Relaxed crystal structures

Ca2BN2(N3) (R-3m), relaxed in r2SCAN:
{"group": "R-3m", "cell": {"a": 3.753, "c": 30.298}, "sites": [["Ca", "6c", 0, 0, 0.2614], ["B", "3a", 0, 0, 0], ["N", "6c", 0, 0, 0.0441], ["N", "3b", 0, 0, 0.5], ["N", "6c", 0, 0, 0.4612]]}

Mg2BN2(N3) (R-3m), relaxed in r2SCAN:
{"group": "R-3m", "cell": {"a": 3.348, "c": 29.1}, "sites": [["Mg", "6c", 0, 0, 0.2625], ["B", "3a", 0, 0, 0], ["N", "6c", 0, 0, 0.0458], ["N", "3b", 0, 0, 0.5], ["N", "6c", 0, 0, 0.4597]]}

Ca2BN2(N3) (C2/m), relaxed in r2SCAN:
{"group": "C2/m", "cell": {"a": 10.314, "b": 3.779, "c": 6.432, "beta": 102.48}, "sites": [["Ca", "4i", 0.2613, 0, 0.7873], ["B", "2a", 0, 0, 0], ["N", "4i", 0.1327, 0, 0.0472], ["N", "2d", 0, 0.5, 0.5], ["N", "4i", 0.1164, 0.5, 0.5331]]}

ScBN2 (R-3m), relaxed in r2SCAN:
{"group": "R-3m", "cell": {"a": 3.331, "c": 14.663}, "sites": [["Sc", "3b", 0, 0, 0.5], ["B", "3a", 0, 0, 0], ["N", "6c", 0, 0, 0.0908]]}

Ca2BN2(N3) (P2/m), relaxed in r2SCAN:
{"group": "P2/m", "cell": {"a": 5.548, "b": 3.708, "c": 6.341, "beta": 115.6}, "sites": [["Ca", "1g", 0.5, 0, 0.5], ["Ca", "1e", 0.5, 0.5, 0], ["B", "1a", 0, 0, 0], ["N", "2m", 0.269, 0, 0.092], ["N", "1f", 0, 0.5, 0.5], ["N", "2n", 0.2297, 0.5, 0.5553]]}

Ca2BN2(N3) (C2/m), relaxed in HSE06:
{"group": "C2/m", "cell": {"a": 10.298, "b": 3.804, "c": 6.508, "beta": 102.4}, "sites": [["Ca", "4i", 0.2628, 0, 0.7907], ["B", "2a", 0, 0, 0], ["N", "4i", 0.1326, 0, 0.0465], ["N", "2d", 0, 0.5, 0.5], ["N", "4i", 0.1158, 0.5, 0.5321]]}

Ca2BN2(N3) (R-3m), relaxed in HSE06:
{"group": "R-3m", "cell": {"a": 3.772, "c": 30.347}, "sites": [["Ca", "6c", 0, 0, 0.2619], ["B", "3a", 0, 0, 0], ["N", "6c", 0, 0, 0.044], ["N", "3b", 0, 0, 0.5], ["N", "6c", 0, 0, 0.4616]]}
